Relaxed structures from a DFT study of the reaction SnCl2(g) → SnCl2* (addition to dangling bonds; the Sn atom bridges the two sites) at the two atoms of one dimer (bare Si and bare Si) on otherwise H-covered Si(001)-2×1

They can include metastable forms, forms that only their symmetry keeps from distorting, and reference structures, such as a clean host or a free molecule. Many lattices were held, and may come from another functional. Learned potentials proposed many of the starting structures, and made any amorphous part.

A slab (2 Cl, 46 H, 112 Si and 1 Sn atoms), relaxed in r2SCAN+rVV10 with the first 64 atoms held:
161
Lattice="15.3748 0 0 0 15.3748 0 0 0 27.5" pbc="T T F"
H 1.922 0.789 6
H 5.766 0.789 6
H 9.609 0.789 6
H 13.453 0.789 6
H 1.922 3.055 6
H 5.766 3.055 6
H 9.609 3.055 6
H 13.453 3.055 6
H 1.922 4.633 6
H 5.766 4.633 6
H 9.609 4.633 6
H 13.453 4.633 6
H 1.922 6.899 6
H 5.766 6.899 6
H 9.609 6.899 6
H 13.453 6.899 6
H 1.922 8.476 6
H 5.766 8.476 6
H 9.609 8.476 6
H 13.453 8.476 6
H 1.922 10.742 6
H 5.766 10.742 6
H 9.609 10.742 6
H 13.453 10.742 6
H 1.922 12.32 6
H 5.766 12.32 6
H 9.609 12.32 6
H 13.453 12.32 6
H 1.922 14.586 6
H 5.766 14.586 6
H 9.609 14.586 6
H 13.453 14.586 6
Si 1.922 1.922 6.968
Si 5.766 1.922 6.968
Si 9.609 1.922 6.968
Si 13.453 1.922 6.968
Si 1.922 5.766 6.968
Si 5.766 5.766 6.968
Si 9.609 5.766 6.968
Si 13.453 5.766 6.968
Si 1.922 9.609 6.968
Si 5.766 9.609 6.968
Si 9.609 9.609 6.968
Si 13.453 9.609 6.968
Si 1.922 13.453 6.968
Si 5.766 13.453 6.968
Si 9.609 13.453 6.968
Si 13.453 13.453 6.968
Si 0 1.922 8.327
Si 3.844 1.922 8.327
Si 7.687 1.922 8.327
Si 11.531 1.922 8.327
Si 0 5.766 8.327
Si 3.844 5.766 8.327
Si 7.687 5.766 8.327
Si 11.531 5.766 8.327
Si 0 9.609 8.327
Si 3.844 9.609 8.327
Si 7.687 9.609 8.327
Si 11.531 9.609 8.327
Si 0 13.453 8.327
Si 3.844 13.453 8.327
Si 7.687 13.453 8.327
Si 11.531 13.453 8.327
Si 3.876 0 9.683
Si 7.653 0 9.682
Si 11.565 0 9.682
Si 15.342 0 9.683
Si 3.873 3.842 9.679
Si 7.654 3.844 9.682
Si 11.564 3.844 9.682
Si 15.345 3.842 9.679
Si 3.877 7.687 9.684
Si 7.658 7.687 9.688
Si 11.56 7.687 9.688
Si 15.342 7.687 9.684
Si 3.873 11.532 9.679
Si 7.654 11.531 9.682
Si 11.564 11.531 9.681
Si 15.345 11.533 9.679
Si 1.922 0 10.956
Si 9.609 0 10.951
Si 1.922 3.843 10.955
Si 9.609 3.841 10.956
Si 1.922 7.688 10.956
Si 9.609 7.687 10.972
Si 1.921 11.532 10.955
Si 9.609 11.534 10.954
Si 5.765 0 11.123
Si 13.453 0 11.123
Si 5.761 3.838 11.116
Si 13.457 3.837 11.115
Si 5.766 7.688 11.125
Si 13.451 7.687 11.125
Si 5.761 11.537 11.116
Si 13.457 11.537 11.115
Si 1.922 1.922 12.269
Si 9.609 1.92 12.267
Si 1.922 5.765 12.268
Si 9.609 5.76 12.282
Si 1.922 9.611 12.269
Si 9.61 9.615 12.281
Si 1.921 13.453 12.269
Si 9.609 13.455 12.266
Si 5.764 1.922 12.524
Si 13.453 1.921 12.523
Si 5.751 5.756 12.515
Si 13.467 5.755 12.514
Si 5.751 9.619 12.515
Si 13.466 9.62 12.514
Si 5.764 13.453 12.524
Si 13.453 13.453 12.523
Si 0.109 1.922 13.762
Si 3.733 1.922 13.763
Si 7.798 1.918 13.759
Si 11.419 1.918 13.76
Si 7.775 5.719 13.754
Si 11.444 5.719 13.753
Si 0.113 5.763 13.764
Si 3.729 5.763 13.765
Si 0.113 9.612 13.764
Si 3.729 9.612 13.765
Si 7.776 9.656 13.753
Si 11.443 9.657 13.753
Si 0.109 13.453 13.762
Si 3.733 13.453 13.763
Si 7.798 13.457 13.759
Si 11.419 13.457 13.759
Si 8.377 7.688 14.873
Si 10.839 7.688 14.869
Si 0.716 0 14.98
Si 3.124 0 14.981
Si 8.405 -0.001 14.98
Si 10.812 0 14.98
Si 0.716 3.842 14.984
Si 3.123 3.842 14.984
Si 8.404 3.824 15
Si 10.813 3.825 15
Si 0.715 7.688 14.98
Si 3.124 7.688 14.981
Si 0.716 11.533 14.984
Si 3.123 11.534 14.984
Si 8.404 11.551 15
Si 10.813 11.551 15
H 0.182 0 16.374
H 3.658 0 16.374
H 7.868 -0.001 16.371
H 11.349 0 16.371
H 0.18 3.843 16.376
H 3.66 3.843 16.376
H 7.854 3.825 16.385
H 11.364 3.826 16.384
H 0.181 7.687 16.373
H 3.658 7.688 16.374
H 0.18 11.532 16.376
H 3.66 11.533 16.376
H 7.852 11.55 16.384
H 11.365 11.551 16.383
Sn 9.613 7.695 17.149
Cl 9.627 9.597 18.535
Cl 9.614 5.818 18.568

A slab (2 Cl, 46 H, 112 Si and 1 Sn atoms), relaxed in r2SCAN+rVV10 with the first 64 atoms held:
161
Lattice="15.3748 0 0 0 15.3748 0 0 0 27.5" pbc="T T F"
H 1.922 0.789 6
H 5.766 0.789 6
H 9.609 0.789 6
H 13.453 0.789 6
H 1.922 3.055 6
H 5.766 3.055 6
H 9.609 3.055 6
H 13.453 3.055 6
H 1.922 4.633 6
H 5.766 4.633 6
H 9.609 4.633 6
H 13.453 4.633 6
H 1.922 6.899 6
H 5.766 6.899 6
H 9.609 6.899 6
H 13.453 6.899 6
H 1.922 8.476 6
H 5.766 8.476 6
H 9.609 8.476 6
H 13.453 8.476 6
H 1.922 10.742 6
H 5.766 10.742 6
H 9.609 10.742 6
H 13.453 10.742 6
H 1.922 12.32 6
H 5.766 12.32 6
H 9.609 12.32 6
H 13.453 12.32 6
H 1.922 14.586 6
H 5.766 14.586 6
H 9.609 14.586 6
H 13.453 14.586 6
Si 1.922 1.922 6.968
Si 5.766 1.922 6.968
Si 9.609 1.922 6.968
Si 13.453 1.922 6.968
Si 1.922 5.766 6.968
Si 5.766 5.766 6.968
Si 9.609 5.766 6.968
Si 13.453 5.766 6.968
Si 1.922 9.609 6.968
Si 5.766 9.609 6.968
Si 9.609 9.609 6.968
Si 13.453 9.609 6.968
Si 1.922 13.453 6.968
Si 5.766 13.453 6.968
Si 9.609 13.453 6.968
Si 13.453 13.453 6.968
Si 0 1.922 8.327
Si 3.844 1.922 8.327
Si 7.687 1.922 8.327
Si 11.531 1.922 8.327
Si 0 5.766 8.327
Si 3.844 5.766 8.327
Si 7.687 5.766 8.327
Si 11.531 5.766 8.327
Si 0 9.609 8.327
Si 3.844 9.609 8.327
Si 7.687 9.609 8.327
Si 11.531 9.609 8.327
Si 0 13.453 8.327
Si 3.844 13.453 8.327
Si 7.687 13.453 8.327
Si 11.531 13.453 8.327
Si 3.873 0 9.68
Si 7.655 0 9.679
Si 11.569 0 9.683
Si 15.342 0 9.682
Si 3.865 3.842 9.678
Si 7.651 3.842 9.675
Si 11.57 3.847 9.689
Si 15.339 3.844 9.685
Si 3.867 7.687 9.681
Si 7.664 7.687 9.683
Si 11.581 7.687 9.687
Si 15.343 7.687 9.689
Si 3.865 11.532 9.678
Si 7.651 11.532 9.675
Si 11.569 11.527 9.689
Si 15.339 11.53 9.685
Si 9.61 0.001 10.948
Si 9.602 3.838 10.948
Si 9.602 11.538 10.948
Si 1.921 0 10.954
Si 1.917 3.847 10.959
Si 1.919 7.687 10.968
Si 9.623 7.687 10.955
Si 1.917 11.528 10.959
Si 5.765 0.001 11.114
Si 13.456 0 11.126
Si 5.759 3.83 11.103
Si 13.457 3.852 11.14
Si 5.766 7.688 11.104
Si 13.463 7.687 11.147
Si 5.759 11.546 11.103
Si 13.457 11.523 11.14
Si 1.921 1.921 12.267
Si 9.612 1.919 12.265
Si 1.91 5.763 12.281
Si 9.657 5.765 12.274
Si 1.91 9.611 12.281
Si 9.656 9.61 12.273
Si 1.921 13.453 12.267
Si 9.611 13.457 12.265
Si 5.759 1.918 12.516
Si 13.46 1.922 12.529
Si 5.74 5.756 12.484
Si 5.74 9.62 12.484
Si 5.759 13.458 12.516
Si 13.46 13.452 12.529
Si 13.475 5.768 12.56
Si 13.475 9.606 12.559
Si 7.792 1.914 13.748
Si 7.757 5.697 13.722
Si 3.74 5.756 13.75
Si 3.739 9.619 13.75
Si 7.757 9.679 13.721
Si 7.792 13.462 13.748
Si 0.118 1.926 13.769
Si 3.735 1.919 13.756
Si 11.423 1.921 13.758
Si 0.125 5.773 13.814
Si 11.444 5.769 13.804
Si 0.125 9.601 13.814
Si 11.444 9.608 13.803
Si 0.118 13.449 13.769
Si 3.734 13.456 13.757
Si 11.423 13.455 13.757
Si 8.628 7.688 14.5
Si 0.721 0 14.981
Si 3.128 0 14.978
Si 8.405 0.001 14.977
Si 10.813 0.001 14.977
Si 0.733 3.836 15.003
Si 3.139 3.839 14.976
Si 8.426 3.82 14.976
Si 10.825 3.834 14.997
Si 0.778 7.687 15.023
Si 3.176 7.687 14.96
Si 0.733 11.538 15.003
Si 3.138 11.536 14.977
Si 10.825 11.542 14.996
Si 8.425 11.555 14.975
Si 10.892 7.689 15.062
H 3.744 7.688 16.341
H 0.192 0 16.376
H 3.67 0 16.368
H 7.864 0 16.368
H 11.343 0 16.371
H 0.236 3.796 16.404
H 3.694 3.839 16.361
H 11.291 3.779 16.407
H 7.854 3.862 16.353
H 0.358 7.687 16.443
H 3.694 11.536 16.362
H 7.854 11.513 16.352
H 0.235 11.578 16.404
H 11.291 11.597 16.406
Cl 13.434 5.868 16.802
Cl 13.44 9.513 16.802
Sn 11.981 7.694 17.605

A slab (2 Cl, 46 H, 112 Si and 1 Sn atoms), relaxed in r2SCAN+rVV10 with the first 64 atoms held:
161
Lattice="15.3748 0 0 0 15.3748 0 0 0 27.5" pbc="T T F"
H 1.922 0.789 6
H 5.766 0.789 6
H 9.609 0.789 6
H 13.453 0.789 6
H 1.922 3.055 6
H 5.766 3.055 6
H 9.609 3.055 6
H 13.453 3.055 6
H 1.922 4.633 6
H 5.766 4.633 6
H 9.609 4.633 6
H 13.453 4.633 6
H 1.922 6.899 6
H 5.766 6.899 6
H 9.609 6.899 6
H 13.453 6.899 6
H 1.922 8.476 6
H 5.766 8.476 6
H 9.609 8.476 6
H 13.453 8.476 6
H 1.922 10.742 6
H 5.766 10.742 6
H 9.609 10.742 6
H 13.453 10.742 6
H 1.922 12.32 6
H 5.766 12.32 6
H 9.609 12.32 6
H 13.453 12.32 6
H 1.922 14.586 6
H 5.766 14.586 6
H 9.609 14.586 6
H 13.453 14.586 6
Si 1.922 1.922 6.968
Si 5.766 1.922 6.968
Si 9.609 1.922 6.968
Si 13.453 1.922 6.968
Si 1.922 5.766 6.968
Si 5.766 5.766 6.968
Si 9.609 5.766 6.968
Si 13.453 5.766 6.968
Si 1.922 9.609 6.968
Si 5.766 9.609 6.968
Si 9.609 9.609 6.968
Si 13.453 9.609 6.968
Si 1.922 13.453 6.968
Si 5.766 13.453 6.968
Si 9.609 13.453 6.968
Si 13.453 13.453 6.968
Si 0 1.922 8.327
Si 3.844 1.922 8.327
Si 7.687 1.922 8.327
Si 11.531 1.922 8.327
Si 0 5.766 8.327
Si 3.844 5.766 8.327
Si 7.687 5.766 8.327
Si 11.531 5.766 8.327
Si 0 9.609 8.327
Si 3.844 9.609 8.327
Si 7.687 9.609 8.327
Si 11.531 9.609 8.327
Si 0 13.453 8.327
Si 3.844 13.453 8.327
Si 7.687 13.453 8.327
Si 11.531 13.453 8.327
Si 3.877 0 9.684
Si 7.653 -0.001 9.681
Si 11.564 0 9.682
Si 15.343 0 9.681
Si 3.874 3.843 9.682
Si 7.654 3.845 9.684
Si 11.562 3.845 9.685
Si 15.34 3.844 9.684
Si 3.877 7.687 9.683
Si 7.659 7.686 9.686
Si 11.566 7.686 9.684
Si 15.342 7.687 9.684
Si 3.873 11.532 9.68
Si 7.651 11.533 9.678
Si 11.565 11.532 9.68
Si 15.342 11.531 9.682
Si 9.607 11.537 10.944
Si 1.922 0 10.955
Si 9.606 -0.001 10.951
Si 1.921 3.843 10.956
Si 9.608 3.848 10.959
Si 1.922 7.687 10.956
Si 9.614 7.683 10.961
Si 1.921 11.531 10.955
Si 5.767 0.001 11.125
Si 13.455 -0.001 11.12
Si 5.763 3.841 11.121
Si 13.452 3.845 11.125
Si 5.767 7.686 11.122
Si 13.454 7.686 11.127
Si 5.762 11.536 11.117
Si 13.454 11.531 11.121
Si 1.922 1.922 12.27
Si 9.605 1.92 12.262
Si 1.922 5.765 12.27
Si 9.63 5.766 12.289
Si 1.922 9.609 12.269
Si 9.621 9.617 12.255
Si 1.923 13.453 12.269
Si 9.609 13.452 12.266
Si 5.768 1.923 12.528
Si 13.455 1.92 12.519
Si 5.76 5.761 12.522
Si 13.452 5.765 12.533
Si 5.755 9.614 12.513
Si 13.454 9.611 12.522
Si 5.766 13.452 12.525
Si 13.455 13.453 12.521
Si 11.419 1.918 13.744
Si 7.791 9.637 13.732
Si 0.109 1.922 13.762
Si 3.734 1.922 13.763
Si 7.802 1.926 13.766
Si 7.791 5.734 13.762
Si 0.112 5.764 13.764
Si 3.733 5.764 13.766
Si 11.436 5.761 13.799
Si 0.11 9.609 13.761
Si 3.732 9.61 13.765
Si 11.422 9.602 13.754
Si 0.11 13.453 13.762
Si 3.734 13.453 13.763
Si 7.799 13.453 13.762
Si 11.423 13.455 13.757
Si 8.49 7.695 14.845
Si 0.717 0 14.98
Si 3.125 0 14.98
Si 8.409 0.001 14.98
Si 10.816 0.002 14.973
Si 0.716 3.843 14.983
Si 3.124 3.842 14.983
Si 8.429 3.834 15.004
Si 10.838 3.82 14.996
Si 0.718 7.687 14.98
Si 3.127 7.687 14.982
Si 10.879 7.698 15.029
Si 0.717 11.531 14.979
Si 3.125 11.533 14.981
Si 8.415 11.532 14.981
Si 10.822 11.529 14.97
H 3.659 -0.001 16.374
H 11.354 0.006 16.365
H 11.398 3.747 16.37
H 0.181 3.843 16.376
H 3.66 3.842 16.376
H 7.879 3.839 16.39
H 0.183 7.688 16.374
H 3.662 7.689 16.376
H 0.183 11.53 16.373
H 3.659 11.532 16.375
H 7.876 11.514 16.373
H 11.354 11.531 16.366
H 0.184 15.373 16.374
H 7.876 15.372 16.374
Cl 7.864 7.765 16.918
Sn 10.62 8.14 17.692
Cl 10.764 5.836 18.33
